Relaxed surfaces of CrSn3Ag4Te8 (R-3m)

Miller indices refer to the conventional cell with roughly a = 8.5 Å, c = 20.6 Å. A slab's termination, or an adsorbate's site, needn't be the most stable one. Unless it was free, the lattice is the bulk crystal's, which may come from another functional.

A (01-12) slab (8 Ag, 2 Cr, 6 Sn and 16 Te atoms, net moment 6.1 μB), relaxed in RPBE with the first 8 atoms held:
32
Lattice="8.6504 0 0 0 8.6116 0 0 0 26.6058" pbc="T T F"
Ag 4.248 0 13.339
Cr 8.573 0 13.339
Te 2 2.016 13.303
Ag 4.248 4.306 13.339
Sn 8.573 4.306 13.339
Te 2 6.595 13.303
Te 6.496 2.016 13.376
Te 6.496 6.595 13.376
Te 2.204 1.956 6.153
Te 2.008 5.887 6.582
Sn 4.572 0.306 6.861
Te 6.042 2.937 7.084
Ag 0.176 3.838 7.277
Cr 3.49 3.864 7.66
Ag 1.446 8.529 7.914
Ag 2.428 6.299 9.369
Te 4.15 0.044 9.882
Ag 2.052 2.146 10.069
Sn 6.47 2.236 10.058
Te 0.068 4.351 10.224
Te 8.598 0.033 10.413
Te 4.097 4.235 10.365
Sn 6.438 6.454 10.385
Ag 5.608 0.972 15.906
Te 8.455 8.565 16.08
Te 4.382 4.358 16.219
Sn 2.127 6.441 16.218
Sn 2.074 2.168 16.251
Ag 6.634 6.313 16.363
Te 0.116 4.311 16.591
Te 3.921 8.559 17.879
Te 5.349 6.397 18.821

A (01-12) slab with H added as an adsorbate (8 Ag, 2 Cr, 1 H, 6 Sn and 16 Te atoms, net moment 6.1 μB), relaxed in RPBE with the first 23 atoms held:
33
Lattice="0 8.6116 0 -8.6504 0 0 0 0 26.6058" pbc="T T F"
Te -6.447 1.956 4.903
Te -6.643 5.887 5.332
Sn -4.079 0.306 5.611
Te -2.609 2.937 5.834
Ag -8.474 3.838 6.027
Cr -5.161 3.864 6.41
Ag -7.204 8.529 6.664
Ag -6.222 6.299 8.119
Te -4.5 0.044 8.632
Ag -6.598 2.146 8.819
Sn -2.181 2.236 8.808
Te -8.582 4.351 8.974
Te -4.553 4.235 9.115
Sn -2.213 6.454 9.135
Te -0.053 0.033 9.163
Ag -4.403 0 12.089
Cr -0.077 0 12.089
Te -6.651 2.016 12.053
Te -2.155 2.016 12.126
Ag -4.403 4.306 12.089
Sn -0.077 4.306 12.089
Te -6.651 6.595 12.053
Te -2.155 6.595 12.126
Ag -3.016 1.075 14.651
Te -0.218 8.544 14.836
Te -4.316 4.41 14.89
Sn -6.564 2.204 14.991
Sn -6.564 6.422 14.979
Te -8.595 4.285 15.351
Ag -2.102 6.349 15.453
Te -4.805 0.254 16.579
Te -3.082 6.914 18.052
H -1.991 8.138 18.414

A (01-12) slab with H added as an adsorbate (8 Ag, 2 Cr, 1 H, 6 Sn and 16 Te atoms, net moment 5.6 μB), relaxed in RPBE with the first 17 atoms held:
33
Lattice="0 8.6116 0 -8.6504 0 0 0 0 26.6058" pbc="T T F"
Te -3.301 6.397 6.535
Te -4.729 8.559 7.477
Te -8.535 4.311 8.765
Ag -2.016 6.313 8.993
Sn -6.577 2.168 9.105
Te -4.269 4.358 9.137
Sn -6.523 6.441 9.138
Te -0.195 8.565 9.276
Ag -3.043 0.972 9.45
Ag -4.403 0 12.016
Cr -0.077 0 12.016
Te -2.155 2.016 11.98
Ag -4.403 4.306 12.016
Sn -0.077 4.306 12.016
Te -2.155 6.595 11.98
Te -6.651 2.016 12.053
Te -6.651 6.595 12.053
Te -0.014 8.595 14.831
Te -4.631 4.351 14.902
Sn -2.387 6.441 14.955
Sn -1.913 2.165 15.142
Te 0.001 4.382 15.117
Te -4.579 0.031 15.589
Ag -6.871 2.092 15.991
Cr -4.061 2.508 16.877
H -3.947 3.997 17.715
Ag -5.629 4.816 17.849
Ag -8.411 0.133 17.879
Ag -0.059 4.226 18.161
Te -1.808 2.071 18.369
Sn -4.723 7.829 18.487
Te -5.965 1.892 18.756
Te -7.406 6.458 19.18

A (01-12) slab with CO added as an adsorbate (8 Ag, 1 C, 2 Cr, 1 O, 6 Sn and 16 Te atoms, net moment 3.9 μB), relaxed in RPBE with the first 17 atoms held:
34
Lattice="0 8.6116 0 -8.6504 0 0 0 0 26.6058" pbc="T T F"
Te -3.301 6.397 6.535
Te -4.729 8.559 7.477
Te -8.535 4.311 8.765
Ag -2.016 6.313 8.993
Sn -6.577 2.168 9.105
Te -4.269 4.358 9.137
Sn -6.523 6.441 9.138
Te -0.195 8.565 9.276
Ag -3.043 0.972 9.45
Ag -4.403 0 12.016
Cr -0.077 0 12.016
Te -2.155 2.016 11.98
Ag -4.403 4.306 12.016
Sn -0.077 4.306 12.016
Te -2.155 6.595 11.98
Te -6.651 2.016 12.053
Te -6.651 6.595 12.053
Te -4.523 4.237 14.815
Te -0.163 0.023 14.892
Ag -6.557 2.212 14.986
Sn -2.282 6.425 14.978
Te -0.032 4.293 15.336
Sn -2.278 2.264 15.45
Te -4.601 8.541 15.677
Ag -5.776 6.051 16.611
Ag -7.207 0.402 17.124
Ag -7.227 3.526 17.662
Sn -3.952 0.03 18.622
Te -2.48 2.657 18.589
Te -5.999 5.516 19.342
Cr -4.835 3.299 19.351
Te -6.465 1.313 19.616
C -4.342 3.396 21.101
O -4.043 3.473 22.23
